Relaxed structures from a DFT study of Mo((CH3)3CN)2(CH3NCH2)(N(CH3)2) adsorbed on Si-terminated Mo5Si3(110)

They can include metastable forms and reference structures, such as a clean host or a free molecule. Learned potentials proposed many of the starting structures, and made any amorphous part.

A slab (C12H29Mo51N4Si40), relaxed in rev-vdW-DF2 with the first 35 atoms held:
136
Lattice="14.0363 0 0 -6.6495 11.9353 0 0 0 27.5" pbc="T T F"
Si 1.071 0.597 6
Si 3.213 1.79 6
Si 5.356 2.984 6
Si 7.498 4.177 6
Si 9.64 5.371 6
Si -2.254 6.564 6
Si -0.111 7.758 6
Si 2.031 8.951 6
Si 4.173 10.145 6
Si 6.316 11.339 6
Mo 5.286 0.589 7.01
Mo 10.893 0.604 7.01
Mo 1.141 2.991 7.01
Mo 9.571 2.977 7.01
Mo -0.181 5.364 7.01
Mo 5.425 5.378 7.01
Mo -4.326 7.765 7.01
Mo 4.104 7.751 7.01
Mo -5.648 10.138 7.01
Mo -0.042 10.152 7.01
Si 8.089 0.597 7.129
Si -1.662 2.984 7.129
Si 2.622 5.371 7.129
Si 6.907 7.758 7.129
Si -2.845 10.145 7.129
Mo 2.634 0.311 8.058
Mo -0.491 0.882 8.058
Mo 6.918 2.699 8.058
Mo 3.793 3.269 8.058
Mo -2.833 5.086 8.058
Mo 8.078 5.656 8.058
Mo 1.451 7.473 8.058
Mo -1.674 8.043 8.058
Mo 5.736 9.86 8.058
Mo 2.611 10.43 8.058
Si 4.865 1.381 9.406
Si 1.58 2.18 9.38
Mo 11.308 2.399 9.446
Mo -0.612 3.57 9.416
Si 9.116 3.754 9.405
Si 5.895 4.545 9.365
Mo 1.563 4.781 9.419
Mo 3.681 5.947 9.404
Si -0.641 6.164 9.377
Si -3.871 6.96 9.381
Mo 5.855 7.171 9.404
Mo 7.964 8.344 9.42
Si 3.659 8.548 9.37
Si 0.407 9.348 9.375
Mo -3.901 9.562 9.416
Si -6.091 10.952 9.38
Si 4.694 11.738 9.382
Mo 7.034 0.004 9.476
Mo 9.156 1.18 9.472
Mo -1.789 10.742 9.454
Mo 2.667 0.312 10.745
Mo 3.785 3.271 10.672
Mo 8.079 5.67 10.679
Mo 1.459 7.431 10.703
Mo -1.668 8.067 10.747
Mo 5.759 9.845 10.701
Mo 2.628 10.431 10.739
Mo 13.506 0.893 10.75
Mo 6.94 2.66 10.813
Mo 11.174 5.043 10.752
Mo 1.128 2.994 11.73
Mo -0.189 5.342 11.718
Mo 5.4 5.421 11.653
Mo 4.116 7.732 11.713
Mo -4.322 7.774 11.73
Mo -5.636 10.133 11.724
Si 8.122 0.509 11.822
Si -1.634 3.003 11.794
Si 2.627 5.353 11.815
Si 6.916 7.75 11.815
Si -2.875 10.135 11.792
Mo -0.059 10.06 11.791
Mo 10.948 0.593 11.854
Mo 5.298 0.627 11.975
Mo 9.529 2.969 11.954
Si 3.175 1.877 12.734
Si 9.584 5.44 12.748
Si 2.053 8.872 12.735
Si 4.21 10.08 12.741
Si 1.072 0.595 12.755
Si 5.321 3.097 12.792
Si 7.424 4.269 12.789
Si -2.258 6.553 12.755
Si -0.066 7.661 12.785
Si 6.362 11.271 12.777
H 0.231 10.507 13.739
C 10.626 1.348 13.922
Mo 7.566 1.48 14.047
N 9.63 2.422 14.019
N 5.615 0.261 14.124
H -1.556 10.125 14.14
H 11.601 1.717 14.294
N 6.566 3.381 14.257
C -0.696 10.794 14.32
H 10.326 0.476 14.519
H 4.324 5.03 14.684
H 6.538 6.152 14.711
H 10.985 3.815 14.891
H -2.957 11.904 15.013
H 4.341 1.623 15.144
C 9.998 3.357 15.09
C 4.615 0.564 15.16
H 9.261 4.163 15.176
H -0.322 10.586 15.338
N 8.141 0.463 15.365
H 4.05 3.472 15.507
C 6.15 4.152 15.515
C 4.634 4.402 15.535
H 3.352 10.4 15.506
C 6.832 5.527 15.569
H 7.928 5.454 15.588
H 1.73 9.694 15.678
H 10.054 2.826 16.052
H 5.023 0.322 16.158
C 2.488 10.31 16.183
H 4.368 4.935 16.461
H 6.517 6.049 16.486
H 10.571 0.703 16.623
C 1.939 11.695 16.559
H 6.049 2.353 16.738
C 6.555 3.328 16.739
H 7.64 3.154 16.754
H 2.816 9.778 17.09
H -0.018 10.889 17.188
C 9.7 0.558 17.273
H 9.326 1.539 17.599
C 0.779 11.542 17.567
H 6.275 3.863 17.66
H 6.996 0.586 17.813
H 10.023 0 18.165
H 1.164 11.091 18.494

A slab (C12H29Mo51N4Si40), relaxed in rev-vdW-DF2 with the first 35 atoms held:
136
Lattice="14.0363 0 0 -6.6495 11.9353 0 0 0 27.5" pbc="T T F"
Si 1.071 0.597 6
Si 3.213 1.79 6
Si 5.356 2.984 6
Si 7.498 4.177 6
Si 9.64 5.371 6
Si -2.254 6.564 6
Si -0.111 7.758 6
Si 2.031 8.951 6
Si 4.173 10.145 6
Si 6.316 11.339 6
Mo 5.286 0.589 7.01
Mo 10.893 0.604 7.01
Mo 1.141 2.991 7.01
Mo 9.571 2.977 7.01
Mo -0.181 5.364 7.01
Mo 5.425 5.378 7.01
Mo -4.326 7.765 7.01
Mo 4.104 7.751 7.01
Mo -5.648 10.138 7.01
Mo -0.042 10.152 7.01
Si 8.089 0.597 7.129
Si -1.662 2.984 7.129
Si 2.622 5.371 7.129
Si 6.907 7.758 7.129
Si -2.845 10.145 7.129
Mo 2.634 0.311 8.058
Mo -0.491 0.882 8.058
Mo 6.918 2.699 8.058
Mo 3.793 3.269 8.058
Mo -2.833 5.086 8.058
Mo 8.078 5.656 8.058
Mo 1.451 7.473 8.058
Mo -1.674 8.043 8.058
Mo 5.736 9.86 8.058
Mo 2.611 10.43 8.058
Mo 9.14 1.183 9.422
Si 4.837 1.385 9.369
Si 1.588 2.193 9.375
Mo 11.315 2.402 9.428
Mo -0.616 3.581 9.427
Si 9.117 3.794 9.389
Si 5.894 4.58 9.38
Mo 1.568 4.79 9.413
Mo 3.681 5.949 9.424
Si -0.653 6.186 9.379
Si -3.873 6.971 9.413
Mo 5.853 7.172 9.424
Mo 7.968 8.339 9.432
Si 3.645 8.545 9.377
Si 0.399 9.327 9.379
Mo -3.89 9.551 9.444
Mo -1.789 10.726 9.422
Si -6.095 10.938 9.378
Si 4.69 11.738 9.376
Mo 0.392 11.934 9.418
Mo 2.645 0.286 10.722
Mo 13.521 0.917 10.713
Mo 6.921 2.649 10.711
Mo 3.786 3.289 10.714
Mo 1.473 7.44 10.75
Mo 5.75 9.84 10.727
Mo 2.611 10.457 10.721
Mo 11.203 5.056 10.76
Mo 8.07 5.69 10.781
Mo -1.698 8.075 10.794
Mo 5.286 0.576 11.719
Mo 10.888 0.609 11.735
Mo 9.564 2.914 11.734
Mo 1.143 2.993 11.727
Mo -0.125 5.331 11.686
Mo 5.412 5.376 11.728
Mo 4.129 7.743 11.724
Mo -5.656 10.166 11.728
Mo -0.032 10.166 11.714
Si 8.079 0.578 11.837
Si -1.659 2.986 11.838
Si 2.639 5.369 11.833
Si 6.907 7.757 11.81
Si -2.829 10.158 11.842
Mo -4.338 7.818 11.858
Si 1.055 0.612 12.737
Si 3.209 1.799 12.741
Si 7.468 4.077 12.717
Si 2.055 8.989 12.712
Si 5.335 2.972 12.752
Si 9.604 5.264 12.804
Si -2.166 6.438 12.753
Si -0.08 7.77 12.824
Si 4.184 10.147 12.767
Si 6.315 11.352 12.751
N 9.556 7.647 14.211
H 8.013 6.206 14.407
C 9.119 6.235 14.397
H 7.571 8.332 14.551
H -5.202 9.593 14.631
H 5.27 0.01 14.681
H -0.289 5.486 14.711
N -0.238 7.626 14.724
C 8.6 8.552 14.888
H 1.333 6.2 14.957
Mo -2.492 7.895 14.977
H -4.021 11.746 14.954
H 0.254 9.655 15.11
C 0.26 6.303 15.197
H 9.48 5.797 15.341
N -2.475 9.636 15.329
H 1.564 8.495 15.476
C 0.473 8.663 15.516
C -1.355 11.771 15.767
H 8.643 8.429 15.986
H -0.365 11.378 16.033
C -3.837 11.517 16.014
C -2.481 10.808 16.188
H 5.166 0.805 16.273
H 0.122 6.234 16.285
N -2.624 6.927 16.428
H -4.661 10.893 16.388
H 2.818 0.528 16.575
H 0.142 8.606 16.565
H 10.646 4.38 16.764
H -1.639 4.506 17.052
C -2.628 4.742 17.469
H 9.08 6.23 17.581
C -2.773 6.258 17.701
C -2.307 10.406 17.66
H -1.342 9.903 17.815
H -3.113 9.726 17.97
H -0.687 6.538 18.299
C 9.866 6.579 18.264
H -2.337 11.3 18.303
H 11.291 4.2 18.419
H 9.748 7.662 18.41
C -1.695 6.747 18.684
H -1.786 7.827 18.858
H 9.732 6.077 19.234
H -1.807 6.226 19.646

A slab (C12H29Mo51N4Si40), relaxed in rev-vdW-DF2 with the first 35 atoms held:
136
Lattice="14.0363 0 0 -6.6495 11.9353 0 0 0 27.5" pbc="T T F"
Si 1.071 0.597 6
Si 3.213 1.79 6
Si 5.356 2.984 6
Si 7.498 4.177 6
Si 9.64 5.371 6
Si -2.254 6.564 6
Si -0.111 7.758 6
Si 2.031 8.951 6
Si 4.173 10.145 6
Si 6.316 11.339 6
Mo 5.286 0.589 7.01
Mo 10.893 0.604 7.01
Mo 1.141 2.991 7.01
Mo 9.571 2.977 7.01
Mo -0.181 5.364 7.01
Mo 5.425 5.378 7.01
Mo -4.326 7.765 7.01
Mo 4.104 7.751 7.01
Mo -5.648 10.138 7.01
Mo -0.042 10.152 7.01
Si 8.089 0.597 7.129
Si -1.662 2.984 7.129
Si 2.622 5.371 7.129
Si 6.907 7.758 7.129
Si -2.845 10.145 7.129
Mo 2.634 0.311 8.058
Mo -0.491 0.882 8.058
Mo 6.918 2.699 8.058
Mo 3.793 3.269 8.058
Mo -2.833 5.086 8.058
Mo 8.078 5.656 8.058
Mo 1.451 7.473 8.058
Mo -1.674 8.043 8.058
Mo 5.736 9.86 8.058
Mo 2.611 10.43 8.058
Mo 7.04 0.01 9.418
Mo 9.155 1.184 9.445
Si 4.846 1.401 9.382
Si 1.561 2.194 9.403
Si 9.123 3.777 9.379
Si 5.864 4.563 9.379
Mo 3.676 5.953 9.417
Si -0.63 6.167 9.373
Si -3.88 6.965 9.365
Mo 5.847 7.171 9.419
Mo 7.958 8.345 9.403
Si 3.646 8.555 9.382
Si 0.422 9.353 9.377
Mo -3.904 9.568 9.403
Mo -1.785 10.736 9.419
Si 7.919 10.97 9.366
Si 4.7 11.764 9.406
Mo 11.31 2.399 9.474
Mo -0.606 3.576 9.478
Mo 1.565 4.773 9.455
Mo 2.643 0.304 10.672
Mo 6.954 2.691 10.749
Mo 11.188 5.085 10.743
Mo 8.056 5.67 10.698
Mo 1.441 7.45 10.749
Mo -1.681 8.084 10.7
Mo 5.735 9.847 10.675
Mo -0.507 0.914 10.82
Mo 3.749 3.263 10.753
Mo 2.643 10.472 10.758
Mo 5.302 0.586 11.731
Mo 5.412 5.379 11.723
Mo 4.098 7.738 11.73
Mo 9.695 7.781 11.697
Mo -5.624 10.093 11.657
Mo -0.032 10.178 11.717
Si 8.069 0.583 11.794
Mo 9.516 3.001 11.849
Si -1.694 3.058 11.825
Si 2.653 5.383 11.792
Mo -0.172 5.457 11.795
Si 6.893 7.761 11.811
Si -2.847 10.162 11.812
Mo 10.925 0.613 11.954
Mo 1.126 2.962 11.952
Si 3.247 1.687 12.739
Si 9.6 5.444 12.745
Si -2.286 6.661 12.74
Si 1.12 0.479 12.813
Si 5.353 2.983 12.757
Si 7.449 4.25 12.775
Si -0.163 7.862 12.785
Si 2.036 8.961 12.757
Si 4.245 10.065 12.751
Si 6.379 11.235 12.806
H -0.653 4.907 13.677
C 9.836 2.302 13.925
N 10.754 1.159 14.015
H 1.105 5.477 14.024
Mo 12.864 2.013 14.06
N 0.79 3.369 14.07
C 0.316 4.729 14.237
N 13.929 0.174 14.276
H 8.845 2.009 14.319
H 10.206 3.154 14.511
H 7.704 9.354 14.623
H -4.753 10.181 14.593
H 2.557 11.835 14.737
H 2.675 3.979 14.848
C 10.232 0.209 15.011
H 2.321 2.248 15.039
C 1.874 3.244 15.059
H 4.2 11.244 15.063
C 8.369 10.026 15.188
H -0.044 4.941 15.26
N 12.365 2.962 15.457
C 7.683 11.353 15.53
H 10.481 4.939 15.657
H 2.209 0.417 15.818
H -1.947 5.672 15.838
H 5.774 10.354 15.848
H 10.198 0.678 16.006
H 1.488 3.44 16.075
H 8.655 9.512 16.119
C -2.688 5.025 16.328
C 1.259 0.272 16.352
C 6.438 11.061 16.367
H 12.534 0.051 16.585
H 0.817 1.25 16.583
H 9.945 2.705 16.742
C 11.926 3.638 16.664
H -0.139 4.435 17.231
H -3.018 5.522 17.253
H 6.738 10.599 17.32
H -5.165 11.693 17.299
C 10.836 2.809 17.374
H 11.214 1.81 17.633
C -0.923 3.782 17.638
H -0.482 2.798 17.856
H 10.542 3.319 18.305
H -1.272 4.223 18.584

A slab (C12H29Mo51N4Si40), relaxed in rev-vdW-DF2 with the first 35 atoms held:
136
Lattice="14.0363 0 0 -6.6495 11.9353 0 0 0 27.5" pbc="T T F"
Si 1.071 0.597 6
Si 3.213 1.79 6
Si 5.356 2.984 6
Si 7.498 4.177 6
Si 9.64 5.371 6
Si -2.254 6.564 6
Si -0.111 7.758 6
Si 2.031 8.951 6
Si 4.173 10.145 6
Si 6.316 11.339 6
Mo 5.286 0.589 7.01
Mo 10.893 0.604 7.01
Mo 1.141 2.991 7.01
Mo 9.571 2.977 7.01
Mo -0.181 5.364 7.01
Mo 5.425 5.378 7.01
Mo -4.326 7.765 7.01
Mo 4.104 7.751 7.01
Mo -5.648 10.138 7.01
Mo -0.042 10.152 7.01
Si 8.089 0.597 7.129
Si -1.662 2.984 7.129
Si 2.622 5.371 7.129
Si 6.907 7.758 7.129
Si -2.845 10.145 7.129
Mo 2.634 0.311 8.058
Mo -0.491 0.882 8.058
Mo 6.918 2.699 8.058
Mo 3.793 3.269 8.058
Mo -2.833 5.086 8.058
Mo 8.078 5.656 8.058
Mo 1.451 7.473 8.058
Mo -1.674 8.043 8.058
Mo 5.736 9.86 8.058
Mo 2.611 10.43 8.058
Si 4.863 1.376 9.414
Si 1.581 2.183 9.376
Mo -0.605 3.576 9.388
Si 9.118 3.752 9.424
Si 5.894 4.548 9.363
Mo 1.568 4.782 9.417
Mo 3.682 5.949 9.404
Si -0.642 6.162 9.375
Si -3.873 6.954 9.382
Mo 5.856 7.17 9.404
Mo 7.965 8.343 9.42
Si 3.661 8.544 9.367
Si 0.397 9.345 9.372
Mo -3.904 9.56 9.421
Si -6.092 10.951 9.379
Si 4.696 11.728 9.366
Mo 7.033 0.007 9.467
Mo 9.156 1.18 9.465
Mo 11.316 2.4 9.46
Mo -1.793 10.743 9.451
Mo 2.661 0.309 10.739
Mo 3.783 3.273 10.672
Mo 8.078 5.673 10.694
Mo 1.458 7.426 10.697
Mo -1.682 8.065 10.741
Mo 5.756 9.844 10.711
Mo 2.622 10.427 10.724
Mo 13.515 0.895 10.75
Mo 6.934 2.674 10.807
Mo 11.168 5.035 10.762
Mo 5.386 5.437 11.649
Si -1.557 3.044 11.743
Mo 1.132 2.987 11.726
Mo -0.188 5.358 11.718
Mo 4.103 7.744 11.713
Mo -4.319 7.785 11.727
Mo -5.636 10.132 11.723
Si 8.098 0.512 11.812
Mo 10.935 0.554 11.78
Si 2.621 5.356 11.815
Si 6.913 7.759 11.813
Si -2.86 10.145 11.803
Mo -0.046 10.06 11.755
Mo 5.292 0.606 12.011
Mo 9.524 2.954 12.019
Si 3.171 1.87 12.726
Si 2.04 8.894 12.722
Si 1.073 0.588 12.759
Si 5.322 3.089 12.77
Si 7.399 4.286 12.779
Si 9.597 5.452 12.778
Si -2.254 6.558 12.759
Si -0.075 7.686 12.775
Si 4.207 10.094 12.762
Si 6.353 11.28 12.778
C 10.562 1.818 13.707
H 10.477 0.704 13.849
Mo 7.474 1.402 14.03
H -0.036 10.382 13.95
N 9.396 2.512 14.12
N 5.536 0.282 14.201
H 11.485 2.197 14.167
N 6.529 3.402 14.238
H -1.801 10.206 14.357
C -0.89 10.808 14.524
H 4.254 5.055 14.564
H 6.396 6.202 14.638
H 3.599 0.169 15.091
H 4.346 1.786 15.123
H 10.623 3.958 15.088
N 8.203 0.268 15.163
C 4.554 0.718 15.205
C 9.672 3.418 15.237
H 8.873 4.153 15.336
H 2.335 9.605 15.301
H 3.947 3.527 15.427
C 4.541 4.45 15.44
C 6.059 4.204 15.468
C 6.702 5.601 15.51
H 7.799 5.584 15.541
H 4.181 11.363 15.501
H -0.585 10.691 15.579
H 4.942 0.512 16.222
H 9.735 2.837 16.174
H 4.254 5.013 16.341
C 1.966 10.009 16.256
C 2.152 11.537 16.311
H 10.535 0.956 16.386
H 6.354 6.127 16.413
H 0.917 9.71 16.376
C 3.668 11.816 16.363
H 5.974 2.42 16.724
C 6.428 3.419 16.731
H 7.514 3.301 16.827
H 2.546 9.547 17.069
H 4.084 11.363 17.276
C 8.138 0.153 17.587
H 6.064 3.954 17.621
H 0.401 11.927 17.559
H 8.326 1.231 17.691
H 1.893 11.575 18.472
